Relaxed surfaces of InCl (P213)

Miller indices refer to the conventional cell with roughly a = 12.1 Å. A slab's termination, or an adsorbate's site, needn't be the most stable one. Unless it was free, the lattice is the bulk crystal's, which may come from another functional.

A (211) slab (96 Cl and 96 In atoms), relaxed in r2SCAN+rVV10 with the first 84 atoms held:
192
Lattice="17.1806 0 0 0 21.0419 0 0 0 29.1101" pbc="T T F"
In 2.705 0.018 11.53
Cl 14.082 5.239 11.455
In 10.18 10.52 11.543
Cl 7.394 15.723 11.481
In 15.263 0.459 11.717
In 6.726 10.968 11.702
In 10.726 20.578 11.834
In 6.159 0.018 12.005
In 14.803 10.549 12.021
Cl 0.535 19.267 11.976
Cl 6.466 4.524 12.13
Cl 11.982 8.399 12.243
In 16.866 3.535 12.317
In 13.468 13.79 12.428
Cl 8.202 7.844 12.595
In 8.864 13.564 12.62
In 4.295 2.755 12.764
Cl 4.295 9.874 12.764
In 4.295 14.741 12.764
Cl 4.295 18.379 12.764
In 16.899 14.486 12.867
Cl 0.438 9.584 12.991
In 12.272 3.758 13.119
In 8.886 3.506 13.238
Cl 13.628 19.592 13.193
Cl 2.1 12.979 13.274
In 2.411 6.958 13.527
In 11 17.534 13.512
Cl 7.934 19.359 13.536
In 15.085 7.472 13.709
In 10.475 6.55 13.839
In 1.884 17.104 13.793
In 5.898 6.958 14.015
In 15.578 17.563 13.955
Cl 1.151 1.902 14.132
Cl 11.734 12.345 14.186
Cl 14.618 2.57 14.27
Cl 13.273 15.93 14.317
In 6.391 17.104 14.338
Cl 10.785 0.83 14.425
Cl 0 5.564 14.387
Cl 5.834 12.979 14.41
In 8.59 10.772 14.535
Cl 9.493 15.413 14.723
In 4.021 0.018 14.758
Cl 7.051 1.902 14.803
Cl 15.448 12.253 14.862
In 16.598 20.804 14.908
Cl 3.76 4.524 14.961
In 13.2 10.09 15.122
In 4 10.968 15.401
Cl 1.807 19.359 15.53
Cl 13.541 5.965 15.568
In 0.614 10.772 15.599
Cl 7.848 5.564 15.673
Cl 10.225 8.709 15.682
In 13.167 20.986 15.711
In 8.59 20.804 15.917
Cl 6.42 9.584 15.991
In 10.749 3.954 16.15
Cl 3.857 15.723 16.089
Cl 2.488 7.844 16.233
Cl 11.251 18.552 16.162
Cl 0 15.413 16.287
Cl 15.984 8.709 16.441
Cl 5.492 19.267 16.415
In 1.59 3.506 16.503
In 11.296 14.046 16.49
In 15.317 3.954 16.661
In 6.672 14.486 16.676
In 2.136 13.564 16.794
Cl 9.126 12.253 16.935
In 6.213 3.535 16.98
In 14.749 14.046 16.964
Cl 15.056 18.552 17.089
Cl 3.392 1.385 17.203
In 8.275 17.563 17.277
In 4.877 6.776 17.388
Cl 16.793 0.83 17.555
In 0.274 6.55 17.579
Cl 12.885 2.86 17.724
In 12.885 7.727 17.724
Cl 12.885 11.365 17.724
In 12.885 16.783 17.724
Cl 15.015 11.863 7.368
In 7.977 10.518 7.556
Cl 2.862 16.219 7.559
In 5.335 20.729 7.67
In 0.714 20.221 7.8
In 13.092 9.827 7.879
In 13.003 0.779 8.046
Cl 12.894 4.543 8.041
Cl 16.581 15.212 7.959
Cl 12.934 16.658 8.056
In 8.508 0.905 8.312
In 11.131 14.323 8.334
Cl 9.103 16.247 8.274
Cl 4.738 5.435 8.446
In 0.082 10.889 8.409
In 2.351 3.67 8.483
In 3.338 11.228 8.503
Cl 10.661 20.343 8.546
Cl 16.701 5.317 8.646
In 1.762 14.097 8.565
In 6.696 14.776 8.792
In 10.718 3.266 8.852
In 6.842 3.878 9.189
Cl 9.684 8.931 9.187
In 14.345 14.121 9.188
Cl 3.168 19.483 9.156
Cl 8.466 12.619 9.318
Cl 4.857 1.856 9.397
In 15.078 3.313 9.417
Cl 6.022 9.538 9.365
In 17.054 17.648 9.432
Cl 14.491 19.991 9.429
Cl 2.194 7.999 9.602
In 12.643 7.03 9.729
Cl 15.575 9.054 9.66
Cl 6.819 19.458 9.696
Cl 0.803 1.12 9.768
In 4.314 16.918 9.903
In 7.827 6.98 9.971
Cl 12.477 11.306 10.106
In 12.551 17.95 10.31
Cl 10.377 5.319 10.542
In 9.215 17.789 10.562
In 4.436 7.01 10.736
Cl 16.565 12.489 10.748
Cl 4.902 12.953 10.679
Cl 12.324 1.843 10.828
Cl 1.533 15.77 10.779
In 0.044 6.816 10.878
Cl 8.58 1.457 11.111
Cl 15.078 16.724 11.085
Cl 2.52 4.443 11.217
Cl 11.116 14.838 11.239
In 2.154 10.968 11.345
In 8.353 7.375 17.925
In 3.789 17.803 17.939
Cl 9.166 2.648 17.987
Cl 5.085 12.568 18.11
In 0.054 17.455 18.183
In 11.146 0.173 18.406
Cl 10.686 5.958 18.478
In 2.421 10.508 18.497
Cl 16.596 12.308 18.456
In 6.742 0.599 18.661
In 7.09 10.283 18.749
In 1.77 20.815 18.844
In 10.523 9.899 19.001
Cl 9.736 15.872 19.047
In 14.382 0.07 19.129
Cl 3.163 5.368 19.23
Cl 6.029 16.7 19.161
Cl 14.545 6.093 19.287
Cl 2.211 14.837 19.312
In 14.869 10.135 19.403
In 17.111 3.788 19.521
Cl 4.813 8.744 19.471
Cl 8.639 19.385 19.53
Cl 7.039 5.267 19.575
In 8.206 13.441 19.579
Cl 0.831 8.436 19.735
In 12.738 13.775 19.657
Cl 15.592 15.907 19.725
In 4.426 2.852 19.891
Cl 12.378 18.488 20.012
Cl 4.884 20.184 20.137
In 2.014 18.182 20.367
Cl 1.85 1.861 20.52
In 12.78 3.725 20.519
Cl 10.51 12.286 20.518
In 4.386 13.701 20.678
Cl 16.057 19.549 20.66
Cl 15.094 2.256 20.775
In 9.287 3.382 20.781
Cl 11.332 1.155 20.856
Cl 12.253 8.786 20.881
Cl 2.587 11.594 20.962
In 0.01 13.49 20.978
Cl 7.495 1.441 21.124
Cl 8.539 8.218 21.137
Cl 14.263 12.169 21.163
In 10.079 17.613 21.27
In 15.478 7.622 21.424
In 6.519 18.436 21.366
In 2.473 7.012 21.528
In 10.8 6.534 21.555
In 6.147 6.939 21.57
Cl 0.182 5.429 21.77
In 14.55 17.597 21.785
